Relaxed structures: amorphous SiO2/HfO2 with an oxide layer of 75% Li and 25% Ag

Each slab has the added oxide between SiO2 below and HfO2 above. Learned potentials melted, quenched and relaxed it. DFT then relaxed only its middle, for up to 12 steps.

A slab (Ag2Hf24Li6O100Si24), relaxed in r2SCAN:
156
Lattice="10.5 0 0 0 10.5 0 0 0 28" pbc="T T F"
O 0.461 9.756 5.361
O 0.655 1.933 5.466
O 9.621 7.134 5.556
O 3.019 0.403 5.793
O 9.746 4.379 5.86
Si 1.363 0.512 5.97
O 8.379 9.39 6.044
Si 9.87 8.713 6.054
Si 10.28 2.947 6.451
Si 9.252 5.818 6.504
O 5.738 10.232 6.473
O 7.651 5.815 6.909
O 3.642 8.702 6.911
Si 4.124 10.233 6.851
O 8.962 2.128 6.989
O 4.944 6.432 6.987
Si 7.14 9.61 7.101
O 2.16 6.698 7.45
O 0.056 8.493 7.507
O 1.25 0.537 7.586
Si 3.674 7.267 7.622
Si 6.43 6.566 7.701
O 0.745 3.134 7.766
O 6.796 8.162 7.765
O 10.139 5.967 7.86
Si 0.728 7.141 8.102
O 7.773 0.113 8.214
O 4.055 0.388 8.344
Si 8.644 1.46 8.441
Si 0.999 1.764 8.623
Li 2.431 4.217 8.559
O 10.079 1.29 9.232
O 6.143 5.999 9.223
O 3.961 7.389 9.217
O 2.318 2.046 9.488
O 7.884 2.429 9.615
O 3.744 4.775 9.634
O 1.038 7.291 9.642
Si 3.388 0.768 9.778
Si 4.676 6.047 9.917
O 2.317 10.09 10.225
O 4.449 1.061 10.88
O 9.266 7.829 10.864
Si 0.253 7.293 11.044
O 6.646 8.479 10.993
O 9.741 3.474 11.131
Si 8.256 2.805 11.21
Li 5.527 9.89 11.31
Ag 2.852 4.005 11.469
O 4.964 6.174 11.496
O 0.367 5.804 11.619
O 3.883 8.563 11.618
Si 2.431 9.253 11.599
Si 7.904 8.032 11.778
O 1.123 8.346 11.924
O 8.239 1.397 12.019
O 7.446 3.936 12.21
Si 0.045 4.346 12.246
Si 4.501 7.343 12.51
Li 4.811 1.514 12.576
O 7.905 6.588 12.601
O 8.35 9.285 12.841
O 1.266 3.606 12.909
O 2.459 10.203 12.884
O 6.076 0.239 13.07
Si 7.663 0.299 13.096
O 3.111 6.675 13.136
Si 7.991 5.135 13.285
O 9.54 4.646 13.53
O 5.496 7.785 13.635
O 3.247 1.761 14.003
Ag 10.285 9.376 14.037
O 3.367 4.232 14.249
Si 2.765 0.231 14.336
Li 5.587 9.434 14.395
Si 2.987 5.799 14.455
O 8.203 0.665 14.592
Li 0.481 4.06 14.794
O 7.511 5.384 14.869
Li 5.935 6.635 14.93
O 1.373 0.14 15.139
Si 3.026 2.924 15.094
O 1.506 5.902 15.096
O 3.997 10.166 15.211
O 4.188 6.187 15.46
O 1.661 2.839 15.998
O 4.074 2.684 16.331
O 6.358 9.765 16.427
Hf 8.043 0.541 16.547
O 9.688 7.402 16.623
O 9.805 9.991 16.613
Hf 4.777 0.648 16.835
O 6.466 1.858 16.828
O 9.562 2.05 16.799
Hf 8.143 6.053 16.787
Hf 0.795 0.885 16.919
O 6.266 6.939 16.91
Hf 0.988 6.388 16.989
O 10.062 4.921 17.12
O 2.666 7.746 17.061
Hf 4.199 6.202 17.408
O 2.777 0.643 17.473
O 2.41 5.061 17.694
O 7.752 4.489 17.946
Hf 2.933 3.134 18.101
O 4.776 4.49 18.222
Hf 6.368 8.593 18.222
Hf 9.582 3.341 18.296
Hf 9.709 8.733 18.287
Hf 6.285 3.16 18.358
O 4.706 9.85 18.382
O 7.982 9.849 18.382
Hf 2.756 9.164 18.454
O 0.883 9.979 18.521
O 1.001 2.417 18.637
O 8.092 7.284 18.707
O 4.567 2.011 18.793
O 0.827 7.342 18.811
O 8.038 2.137 18.892
O 4.569 7.46 18.881
O 2.776 3.3 20.443
O 6.278 3.301 20.444
O 9.779 3.299 20.446
O 2.779 8.55 20.441
O 6.282 8.552 20.44
O 9.781 8.551 20.44
O 2.778 0.773 20.636
O 6.28 0.775 20.638
O 9.778 0.772 20.64
O 2.779 6.023 20.639
O 6.277 6.023 20.638
O 9.776 6.023 20.64
Hf 1.028 1.887 20.928
Hf 4.529 1.888 20.925
Hf 8.03 1.888 20.929
Hf 1.028 7.137 20.924
Hf 4.528 7.138 20.925
Hf 8.026 7.137 20.926
Hf 2.778 4.551 22.028
Hf 6.276 4.551 22.028
Hf 9.777 4.551 22.03
Hf 2.778 9.801 22.026
Hf 6.279 9.802 22.026
Hf 9.778 9.799 22.027
O 1.028 3.255 22.401
O 4.527 3.254 22.398
O 8.029 3.256 22.401
O 1.028 8.505 22.395
O 4.53 8.507 22.396
O 8.028 8.506 22.397
O 1.029 0.446 22.453
O 4.528 0.447 22.45
O 8.028 0.448 22.455
O 1.028 5.697 22.451
O 4.528 5.697 22.453
O 8.024 5.697 22.454

A slab (Ag2Hf24Li6O100Si24), relaxed in r2SCAN:
156
Lattice="10.5 0 0 0 10.5 0 0 0 28" pbc="T T F"
O 3.448 8.718 5.452
O 0.634 7.739 5.607
O 6.03 9.548 5.582
O 8.596 8.468 5.941
O 4.009 0.845 6.049
O 7.993 0.663 6.214
Si 2.166 7.961 6.178
Si 4.506 9.771 6.164
O 9.42 3.087 6.332
O 9.349 5.873 6.424
O 2.666 6.396 6.404
Si 7.485 9.611 6.355
O 3.148 3.468 6.516
Si 9.773 7.464 6.497
O 10.472 0.589 6.598
Si 9.185 1.55 6.892
Si 3.411 1.947 7.111
Si 9.834 4.478 7.138
Si 2.521 4.906 7.113
O 0.948 4.583 7.286
O 1.863 9.152 7.293
Si 1.078 0.036 7.654
O 2.069 1.305 7.77
O 4.611 9.432 7.761
O 7.209 9.273 7.918
O 10.144 7.732 8.074
O 4.399 2.02 8.409
O 8.902 1.745 8.492
O 3.348 5.159 8.47
O 9.188 4.302 8.626
Si 5.838 8.989 8.716
O 0.243 10.16 8.994
O 5.655 7.423 9.104
Si 0.384 8.367 9.333
O 1.866 7.571 9.389
Si 9.093 2.984 9.52
Si 2.568 6.083 9.661
Si 4.106 2.216 10.017
O 6.081 9.801 10.074
O 2.684 2.999 10.178
O 1.339 5.177 10.197
O 0.036 2.753 10.265
O 7.867 3.172 10.524
O 6.278 5.45 10.557
Si 5.342 6.766 10.554
O 5.291 3.061 10.728
O 3.755 6.346 10.726
O 10.139 7.967 10.677
O 3.917 0.829 10.829
Si 1.341 3.654 10.795
Li 0.522 0.862 10.857
Si 6.565 3.963 11.12
Si 6.445 9.289 11.604
O 5.568 7.88 11.678
O 7.998 8.745 11.701
Si 9.231 7.786 12.091
O 1.708 1.07 12.233
Si 3.287 0.747 12.342
O 1.225 3.766 12.366
Ag 2.073 7.842 12.418
O 8.589 6.285 12.471
O 6.16 10.431 12.622
O 6.93 4.176 12.685
O 3.464 9.766 13.029
Li 7.487 1.028 13.162
O 10.352 8.069 13.212
O 3.839 1.935 13.349
Si 7.533 5.503 13.479
O 6.283 6.487 13.817
O 9.019 10.46 13.799
Hf 2.066 2.797 13.897
Ag 0.626 6.174 14.092
Li 0.307 9.977 14.095
Si 3.522 9.371 14.644
Li 5.076 1.304 14.837
O 1.067 1.493 14.906
O 1.771 4.508 14.891
O 8.062 5.003 14.914
O 4.78 8.376 14.855
O 2.177 8.496 14.894
Si 6.121 7.531 15.046
Si 8.041 10.073 14.983
O 6.974 0.84 15.062
O 7.415 8.532 15.056
Li 9.896 2.335 15.468
O 3.528 0.153 15.617
O 6.092 6.608 16.441
O 3.151 2.942 16.527
O 8.767 10.298 16.458
O 5.919 2.916 16.653
O 8.471 2.856 16.704
O 3.169 6.348 16.676
Hf 7.253 4.522 16.756
O 0.543 6.418 16.755
O 0.927 9.886 16.817
Hf 1.929 1.229 16.854
O 0.596 2.963 16.878
Hf 1.875 7.985 16.862
Hf 1.987 4.658 16.957
Hf 7.234 1.206 17.128
O 6.11 9.984 17.063
Li 7.151 8.407 17.449
O 3.519 8.427 17.918
O 8.754 4.916 18.029
Hf 4.664 6.476 18.12
O 8.868 8.174 18.11
O 3.53 1.077 18.178
Hf 4.528 2.911 18.159
Hf 9.928 9.933 18.21
Hf 9.815 2.969 18.362
O 3.555 4.663 18.396
Hf 9.903 6.529 18.435
Hf 4.752 9.927 18.408
O 8.805 1.151 18.534
O 6.048 4.826 18.48
O 0.797 1.22 18.66
O 0.738 4.711 18.726
O 0.824 8.167 18.712
O 5.979 1.355 18.757
O 5.848 8.089 18.788
O 2.537 2.971 20.317
O 7.787 2.961 20.318
O 2.539 6.459 20.312
O 7.789 6.463 20.315
O 2.539 9.962 20.316
O 7.79 9.957 20.317
O 0.01 2.966 20.509
O 5.262 2.961 20.511
O 0.013 6.463 20.505
O 5.264 6.46 20.508
O 0.015 9.966 20.511
O 5.263 9.96 20.508
Hf 1.127 1.216 20.801
Hf 6.378 1.21 20.802
Hf 1.13 4.714 20.799
Hf 6.379 4.712 20.801
Hf 1.13 8.212 20.796
Hf 6.382 8.21 20.801
Hf 3.793 2.962 21.9
Hf 9.044 2.963 21.901
Hf 3.794 6.46 21.897
Hf 9.047 6.461 21.898
Hf 3.795 9.959 21.899
Hf 9.045 9.96 21.9
O 2.501 1.218 22.27
O 4.941 1.209 22.324
O 7.75 1.211 22.271
O 10.191 1.214 22.326
O 2.502 4.718 22.274
O 4.944 4.711 22.325
O 7.753 4.715 22.271
O 10.194 4.713 22.324
O 2.503 8.211 22.268
O 4.943 8.21 22.325
O 7.754 8.212 22.275
O 10.195 8.211 22.321

A slab (Ag2Hf24Li6O100Si24), relaxed in r2SCAN:
156
Lattice="10.5 0 0 0 10.5 0 0 0 28" pbc="T T F"
O 0.962 0.732 5.512
O 6.463 9.793 5.458
O 8.982 10.395 5.519
O 3.79 0.089 5.74
O 8.366 7.775 5.696
O 9.45 2.54 5.76
O 7.145 3.904 5.839
Si 7.912 9.303 6.037
Si 9.97 1.032 6.12
O 9.337 5.275 6.069
O 4.889 5.607 6.143
O 4.597 8.189 6.187
Si 5.062 9.721 6.296
Si 2.286 0.317 6.376
O 4.737 3.018 6.383
Si 8.681 3.822 6.407
Si 5.747 4.28 6.574
Si 9.066 6.73 6.751
Si 4.341 6.861 7.047
O 0.046 7.358 7.081
O 1.889 9.407 7.088
O 2.49 1.681 7.25
O 2.732 6.909 7.393
Si 3.699 2.698 7.572
Si 1.471 7.931 7.645
O 9.979 0.842 7.735
O 7.829 9.237 7.671
O 5.452 10.163 7.836
O 8.748 3.639 8.027
O 8.011 6.479 8.011
O 3.157 4.156 8.113
O 6.177 4.528 8.125
O 5.326 6.929 8.357
Si 6.609 5.971 8.732
Si 6.807 9.943 8.726
O 4.516 2.015 8.791
O 0.675 4.201 8.751
O 7.628 0.817 9.131
Si 9.305 0.774 9.218
O 1.155 7.96 9.208
Si 9.752 3.66 9.296
Si 2.183 4.321 9.399
O 9.733 2.179 9.944
Li 9.702 8.193 9.986
O 9.748 10.042 10.087
O 2.373 5.761 10.154
O 6.334 9.351 10.152
Si 3.874 1.946 10.32
O 6.73 5.748 10.313
O 2.653 3.081 10.361
O 9.359 4.676 10.471
Si 1.696 7.202 10.56
O 3.203 0.49 10.652
O 8.144 7.725 10.937
Li 5.758 4.096 11.062
O 2.703 8.353 11.069
Li 6.635 1.086 11.204
O 0.197 6.884 11.162
O 5.115 2.298 11.289
Si 7.175 8.897 11.512
Si 9.959 5.521 11.729
Si 2.839 9.826 11.746
Si 7.192 6.405 11.811
Li 10.23 10.428 11.797
O 7.604 10.242 12.266
O 0.649 4.688 12.466
O 6.053 5.296 12.517
O 8.584 5.838 12.532
O 6.42 7.772 12.481
O 1.475 10.201 12.569
O 4.14 9.7 12.745
O 3.426 4.749 12.893
O 1.909 6.908 13.152
Si 1.929 5.296 13.331
Ag 4.408 2.313 13.558
Si 4.873 5.176 13.636
Li 6.016 7.762 14.382
Si 4.011 9.874 14.364
Ag 7.777 10.441 14.436
O 3.18 0.773 14.539
O 4.709 6.456 14.597
O 5.225 4.052 14.737
Hf 1.248 10.464 14.657
O 10.457 1.379 14.822
O 0.141 8.717 14.798
O 1.662 5.215 14.926
O 2.837 8.9 14.989
O 5.342 9.403 15.147
Hf 1.669 7.24 15.189
O 8.239 7.484 16.399
O 8.533 0.077 16.54
Hf 4.642 5.217 16.46
O 8.839 3.282 16.593
Hf 9.922 1.711 16.75
O 3.484 3.622 16.735
O 3.147 6.917 16.656
Hf 9.683 8.753 16.702
O 0.836 10.26 16.841
O 3.821 0.114 17.017
O 0.668 7.47 17.042
Hf 4.518 8.686 17.077
O 5.622 6.966 17.212
Li 4.614 1.976 17.274
O 6.207 4.554 17.408
O 1.094 2.054 17.808
O 6.385 1.821 17.956
Hf 7.657 3.546 18.146
Hf 7.399 7.084 18.143
Hf 2.33 0.293 18.224
O 6.135 9.151 18.18
Hf 7.379 0.216 18.3
Hf 2.296 3.615 18.283
O 0.984 5.096 18.319
Hf 2.019 6.721 18.382
O 8.808 8.786 18.65
O 8.892 1.69 18.721
O 3.555 5.367 18.745
O 8.432 5.416 18.733
O 3.13 8.766 18.661
O 3.434 1.884 18.847
O 2.284 0.084 20.393
O 7.537 0.09 20.379
O 2.285 3.573 20.4
O 7.537 3.586 20.38
O 2.287 7.072 20.393
O 7.539 7.084 20.377
O 4.808 0.086 20.577
O 10.062 0.086 20.589
O 4.809 3.584 20.583
O 10.062 3.584 20.592
O 4.811 7.082 20.573
O 10.065 7.086 20.584
Hf 3.69 1.834 20.879
Hf 8.946 1.836 20.871
Hf 3.692 5.332 20.878
Hf 8.948 5.336 20.867
Hf 3.694 8.832 20.87
Hf 8.949 8.836 20.868
Hf 1.03 0.082 21.98
Hf 6.278 0.086 21.962
Hf 1.028 3.581 21.984
Hf 6.281 3.586 21.964
Hf 1.029 7.081 21.978
Hf 6.28 7.085 21.959
O 7.568 1.839 22.336
O 7.569 5.34 22.331
O 2.321 8.827 22.341
O 7.568 8.836 22.329
O 2.321 1.826 22.357
O 5.129 1.836 22.398
O 10.377 1.833 22.408
O 2.32 5.33 22.352
O 5.13 5.339 22.398
O 10.377 5.336 22.404
O 5.13 8.836 22.392
O 10.378 8.834 22.406

A slab (Ag2Hf24Li6O100Si24), relaxed in r2SCAN:
156
Lattice="10.5 0 0 0 10.5 0 0 0 28" pbc="T T F"
O 3.967 4.629 5.172
O 3.258 1.998 5.408
O 1.226 3.705 5.464
O 4.621 7.228 5.505
Si 2.859 3.557 5.767
O 6.643 5.344 5.835
Si 5.016 5.669 5.919
O 9.648 1.973 6.236
O 9.304 4.615 6.215
O 6.356 9.007 6.17
O 3.869 9.921 6.224
O 8.404 7.239 6.273
Si 10.417 3.417 6.446
Si 4.815 8.59 6.439
O 8.76 9.915 6.397
Si 8.084 5.656 6.6
Si 3.644 0.997 6.654
Si 7.81 8.662 6.802
Si 8.967 0.831 7.185
O 5.014 1.647 7.243
O 2.965 3.715 7.379
O 4.716 5.544 7.497
O 7.546 1.38 7.743
O 2.458 1.23 7.796
O 0.539 3.223 7.965
O 4.599 8.04 7.969
O 8.011 5.58 8.229
O 2.336 6.853 8.153
Si 2.073 2.758 8.331
Li 4.778 3.693 8.347
Si 6.07 1.26 8.39
Si 3.93 6.607 8.395
O 7.625 8.585 8.435
O 9.85 0.458 8.479
O 5.637 10.237 8.758
O 10.43 6.488 8.953
O 0.984 8.976 9.044
Si 1.236 7.38 9.244
O 5.897 2.536 9.44
Si 9.015 5.862 9.468
Si 10.479 10.099 9.675
O 2.672 2.957 9.783
O 4.17 6.183 9.931
Si 7.946 8.492 10.037
Li 5.088 9.13 9.965
O 9.253 4.435 10.131
O 8.242 6.937 10.396
O 9.258 9.348 10.415
O 0.749 0.553 10.708
O 1.853 7.06 10.707
O 6.738 8.994 11.007
Si 6.077 2.496 11.085
Si 3.143 6.224 11.259
Si 2.963 3.146 11.391
O 6.723 1.088 11.467
O 7.194 3.587 11.529
O 4.553 2.786 11.634
Si 8.85 3.833 11.589
O 2.737 4.713 11.64
O 9.67 2.431 11.684
Si 0.461 1.455 12.055
O 1.863 2.31 12.205
Si 6.674 10.13 12.249
O 3.895 6.913 12.453
O 9.231 4.936 12.643
O 5.152 10.096 12.765
Li 8.579 1.422 13.196
O 7.906 10.063 13.231
O 10.451 0.637 13.307
O 9.584 7.755 13.996
Ag 6.2 3.688 14.064
Si 3.665 6.982 14.121
O 8.339 2.849 14.309
Hf 8.905 5.924 14.328
Si 4.451 10.04 14.275
O 2.096 6.811 14.417
O 3.178 0.524 14.47
O 4.135 8.474 14.45
Hf 9.605 9.669 14.613
O 4.578 5.886 14.828
Ag 3.936 2.513 15.069
O 7.18 5.58 15.069
O 1.034 9.474 15.231
O 5.518 10.459 15.393
O 10.246 5.633 15.696
O 8.648 0.685 15.814
Si 8.484 2.362 15.836
Hf 0.813 7.406 15.819
Li 0.844 3.849 16.113
O 9.522 8.671 16.436
Hf 2.059 0.313 16.504
O 2.065 2.363 16.53
Hf 5.647 5.306 16.501
O 9.775 2.941 16.678
O 7.216 2.962 16.698
O 4.346 3.811 16.701
O 3.232 9.084 16.983
O 6.8 8.667 17.095
Hf 5.133 9.904 17.297
O 1.66 6.78 17.438
Li 8.709 4.624 17.519
Hf 8.402 9.926 17.635
O 0.492 0.474 17.693
O 3.733 0.9 17.795
O 7.234 5.726 17.792
O 4.813 6.581 17.771
O 6.537 0.576 17.995
Hf 3.387 2.784 18.235
Hf 3.084 7.734 18.524
Hf 10.365 2.176 18.585
Hf 6.691 7.388 18.65
Hf 7.024 2.369 18.693
O 8.722 1.015 18.838
O 1.579 3.309 19.03
Li 10.472 7.882 18.96
O 5.213 3.296 19.074
O 8.697 3.513 19.085
O 8.492 8.529 19.069
O 5.027 8.731 19.075
O 1.616 8.772 19.194
O 10.355 2.22 20.749
O 10.357 7.47 20.749
O 3.36 2.22 20.754
O 6.856 2.222 20.752
O 3.359 7.471 20.752
O 6.852 7.471 20.754
O 3.36 4.747 20.945
O 6.854 4.748 20.946
O 10.359 4.745 20.944
O 3.36 9.997 20.945
O 6.855 9.999 20.944
O 10.357 9.997 20.944
Hf 1.609 3.632 21.232
Hf 5.107 3.63 21.236
Hf 8.606 3.632 21.234
Hf 1.608 8.883 21.231
Hf 5.108 8.88 21.235
Hf 8.607 8.883 21.233
Hf 3.36 0.966 22.336
Hf 6.858 0.968 22.336
Hf 10.358 0.97 22.334
Hf 3.359 6.217 22.336
Hf 6.856 6.216 22.338
Hf 10.359 6.217 22.333
O 1.604 2.263 22.706
O 5.111 2.261 22.712
O 8.61 2.262 22.709
O 1.605 7.511 22.703
O 5.107 7.51 22.71
O 8.609 7.508 22.703
O 1.611 5.069 22.759
O 5.106 5.067 22.767
O 8.607 5.067 22.76
O 1.61 10.322 22.757
O 5.108 10.318 22.763
O 8.607 10.319 22.759

A slab (Ag2Hf24Li6O100Si24), relaxed in r2SCAN:
156
Lattice="10.5 0 0 0 10.5 0 0 0 28" pbc="T T F"
O 2.502 4.258 5.222
O 5.231 5.897 5.444
O 10.445 3.09 5.64
Si 3.899 4.96 5.871
O 7.493 2.953 6.066
O 7.966 6.501 6.101
Si 1.437 3.488 6.235
O 4.702 3.563 6.199
Si 9.06 3.06 6.581
Si 6.396 6.218 6.588
O 0.376 6.528 6.613
O 3.147 6.063 6.844
O 2.119 2.193 6.899
Si 6.14 3.351 6.948
Si 9.309 6.097 6.984
O 9.16 4.525 7.225
O 5.918 7.503 7.444
O 6.425 4.864 7.525
Si 1.668 5.991 7.534
O 9.197 1.808 7.614
O 1.319 4.409 7.595
O 5.834 2.175 8.018
O 5.696 10.062 8.182
O 3.481 0.656 8.264
O 9.209 6.753 8.432
Si 2.323 1.757 8.451
Si 6.169 8.598 8.603
Si 5.029 0.92 8.682
O 7.749 8.847 8.794
O 0.892 1.212 8.973
O 1.892 6.64 9.014
Si 9.854 1.72 9.096
Si 8.7 7.756 9.545
O 3.016 2.732 9.571
O 9.908 3.148 9.894
O 5.278 8.187 9.851
O 8.968 0.692 9.975
O 5.073 1.172 10.293
O 9.833 8.673 10.271
Si 1.993 6.269 10.639
O 7.828 6.851 10.562
Si 3.999 2.373 10.833
O 1.434 4.715 10.839
O 3.614 6.478 10.938
Si 9.259 9.983 11.034
O 5.014 3.621 11.067
Li 6.712 0.565 11.163
Si 0.019 3.943 11.213
Si 4.471 7.84 11.21
O 1.239 7.212 11.684
O 7.84 9.621 11.675
O 3.694 9.062 11.839
O 9.53 4.859 12.023
Si 7.181 6.634 12.004
O 10.28 0.098 12.162
O 3.356 1.854 12.171
O 5.801 7.538 12.196
Li 1.902 8.827 12.203
O 0.43 2.673 12.264
O 6.751 5.115 12.302
Li 4.208 0.202 12.489
Si 5.492 4.13 12.513
Si 9.988 1.526 12.93
O 8.398 1.876 12.931
O 6.157 0.457 13.033
O 4.193 4.768 13.239
Li 2.369 2.922 13.277
O 8.011 7.208 13.259
O 6.086 3.005 13.499
Ag 0.433 6.19 13.482
Hf 7.047 9.052 13.525
Li 8.573 4.978 13.592
Si 6.964 1.674 13.751
O 3.946 7.154 14.338
O 10.423 1.399 14.479
Si 4.035 5.577 14.642
O 8.422 9.682 14.697
O 5.614 9.06 14.952
O 2.341 2.378 15.184
O 2.908 9.503 15.182
O 7.127 1.451 15.323
O 2.64 5.114 15.309
O 9.502 5.198 15.269
Si 4.147 8.475 15.263
Ag 9.585 7.686 15.416
Si 0.964 1.729 15.633
O 5.311 5.187 15.567
Li 3.941 1.312 15.654
Hf 7.765 10.413 16.536
O 1.055 0.518 16.689
O 0.427 2.876 16.749
O 3.975 7.99 16.856
O 4.199 2.88 16.997
Hf 2.401 4.071 16.972
Hf 9.516 4.498 17.028
O 0.741 8.202 16.978
O 7.647 8.497 16.972
O 3.976 0.232 17.222
O 7.612 3.641 17.253
Hf 5.652 4.338 17.321
Hf 2.356 9.474 17.268
O 0.909 5.259 17.726
O 9.12 0.828 17.793
O 6.496 0.706 17.928
O 3.746 5.218 17.991
O 9.056 6.071 18.144
O 6.142 6.007 18.289
Hf 0.422 7.099 18.54
Hf 0.552 1.534 18.575
Hf 4.025 1.576 18.576
Hf 4.308 7.063 18.615
Hf 7.603 7.457 18.59
Hf 7.649 2.113 18.653
O 2.267 2.831 18.823
O 2.117 0.279 18.942
O 2.403 8 18.999
O 5.76 3.006 19.1
O 9.525 3.006 19.103
O 5.798 8.345 19.172
O 9.4 8.341 19.183
O 0.603 1.808 20.744
O 4.101 1.808 20.744
O 7.603 1.81 20.743
O 0.604 7.058 20.745
O 4.102 7.058 20.747
O 7.606 7.059 20.746
O 0.609 4.335 20.94
O 4.107 4.334 20.94
O 7.608 4.337 20.938
O 0.607 9.584 20.939
O 4.106 9.584 20.94
O 7.607 9.585 20.937
Hf 2.357 3.22 21.23
Hf 5.857 3.221 21.227
Hf 9.357 3.222 21.227
Hf 2.356 8.47 21.231
Hf 5.856 8.472 21.229
Hf 9.356 8.471 21.23
Hf 0.607 0.557 22.328
Hf 4.107 0.557 22.328
Hf 7.608 0.557 22.326
Hf 0.609 5.806 22.33
Hf 4.109 5.804 22.33
Hf 7.609 5.806 22.329
O 2.353 1.849 22.703
O 5.854 1.851 22.699
O 9.354 1.851 22.699
O 2.354 7.099 22.705
O 5.855 7.1 22.701
O 9.357 7.101 22.703
O 2.36 4.658 22.755
O 5.86 4.659 22.753
O 9.358 4.659 22.753
O 2.358 9.908 22.754
O 5.859 9.909 22.753
O 9.357 9.909 22.753

A slab (Ag2Hf24Li6O100Si24), relaxed in r2SCAN:
156
Lattice="10.5 0 0 0 10.5 0 0 0 27" pbc="T T F"
O 4.016 4.548 5.046
O 9.2 5.596 5.118
O 5.059 8.904 5.127
O 1.372 5.433 5.165
O 3.246 7.139 5.226
O 6.581 5.103 5.252
O 7.426 7.683 5.291
O 5.934 2.507 5.41
O 7.062 10.428 5.364
O 8.515 2.015 5.513
O 2.529 9.743 5.504
Si 2.9 5.617 5.633
O 0.161 3.307 5.686
Si 5.436 4.038 5.718
Si 7.759 6.128 5.7
O 0.315 0.647 5.816
Si 0.003 4.905 5.839
Si 3.629 8.592 5.798
Si 6.535 8.962 5.793
Si 7.073 1.446 5.944
Si 9.963 1.967 6.216
Si 1.467 10.311 6.589
O 5.168 4.098 7.333
O 2.956 5.472 7.259
O 7.894 6.068 7.311
O 0.84 8.974 7.308
O 10.377 5.223 7.438
O 3.792 8.636 7.433
O 6.391 8.9 7.432
O 7.075 1.338 7.562
O 2.117 0.875 7.663
O 9.82 1.981 7.836
O 5.305 6.587 7.792
O 4.625 1.343 8.142
Si 4.356 5.309 8.057
Si 5.158 8.145 8.175
Si 9.157 5.873 8.291
Si 10.427 8.759 8.649
Si 3.128 1.627 8.662
O 9.586 7.384 8.721
Si 6.122 1.625 8.834
O 9.506 10.088 8.853
O 2.764 3.092 9.016
Si 9.869 1.141 9.202
O 6.547 3.139 9.358
O 8.755 4.845 9.484
O 4.09 5.415 9.67
O 4.881 8.396 9.758
O 0.854 8.711 9.959
O 3.146 0.663 10.066
O 6.267 0.652 10.08
O 0.711 1.238 10.102
Si 7.465 4.149 10.215
Li 4.736 10.323 10.228
O 8.84 1.766 10.27
Li 2.988 3.857 10.56
O 6.535 5.403 10.603
Si 1.934 0.947 11.096
Si 4.996 5.351 11.06
Si 4.209 8.029 11.211
O 2.644 7.665 11.345
Li 7.213 0.026 11.469
Si 1.296 8.606 11.483
O 7.861 3.53 11.687
Si 8.87 2.266 11.825
O 4.335 4.181 11.86
O 4.941 6.786 11.891
O 4.386 9.459 11.938
O 1.608 10.125 12.004
O 2.36 2.139 12.113
O 10.237 2.801 12.484
Li 4.631 2.599 12.622
O 0.44 7.819 12.579
O 8.376 0.988 12.678
Li 1.589 6.387 12.909
O 6.504 9.91 13.209
Si 4.904 9.851 13.444
Hf 1.299 2.989 13.62
O 4.422 0.87 13.777
O 1.431 4.883 13.949
O 5.688 3.18 14.201
Ag 10.443 8.974 14.253
Hf 7.814 0.293 14.513
O 4.432 8.774 14.519
Li 5.841 7.558 14.654
O 8.181 2.534 14.9
O 3.092 3.234 15.096
Si 6.932 3.552 15.078
O 9.671 0.211 15.314
O 7.473 8.911 15.377
Hf 4.52 1.884 15.484
O 0.446 2.889 15.478
O 7.722 4.932 15.481
Ag 2.56 9.064 15.722
O 6.391 0.732 16.023
Hf 1.927 4.626 15.992
O 2.917 0.856 16.131
O 3.106 6.179 16.14
Hf 9.323 3.578 16.367
O 0.014 5.355 16.509
O 5.739 6.897 16.528
O 6.39 3.308 16.672
O 10.215 8.607 16.845
Hf 6.823 8.532 17.14
Hf 9.975 0.021 17.271
O 8.818 1.885 17.442
Hf 6.75 5.411 17.435
O 8.079 7.07 17.745
Hf 6.794 1.54 17.776
O 4.707 1.792 17.765
O 1.802 3.486 17.79
Hf 3.755 6.893 17.819
Hf 10.271 6.896 17.76
Hf 2.675 1.611 17.907
O 1.349 0.031 18.048
O 8.453 4.422 18.091
O 4.864 5.065 18.137
O 1.701 7.184 18.085
O 4.891 8.79 18.059
O 8.112 9.965 18.054
O 3.156 0.532 19.688
O 6.659 0.531 19.685
O 10.155 0.532 19.69
O 3.157 5.78 19.676
O 6.659 5.781 19.675
O 10.157 5.78 19.674
O 3.157 3.251 19.875
O 6.654 3.252 19.876
O 10.155 3.253 19.876
O 3.157 8.506 19.88
O 6.655 8.505 19.879
O 10.157 8.505 19.88
Hf 1.407 4.366 20.157
Hf 4.906 4.365 20.159
Hf 8.405 4.367 20.157
Hf 1.407 9.62 20.172
Hf 4.907 9.618 20.17
Hf 8.406 9.619 20.171
Hf 3.156 1.782 21.27
Hf 6.656 1.78 21.269
Hf 10.155 1.784 21.271
Hf 3.156 7.027 21.262
Hf 6.655 7.028 21.262
Hf 10.156 7.026 21.262
O 1.407 0.486 21.647
O 4.91 0.484 21.644
O 8.404 0.485 21.646
O 1.406 5.732 21.632
O 4.907 5.731 21.632
O 8.409 5.733 21.632
O 1.406 2.928 21.686
O 4.904 2.926 21.69
O 8.404 2.928 21.688
O 1.406 8.172 21.691
O 4.905 8.172 21.692
O 8.404 8.172 21.69
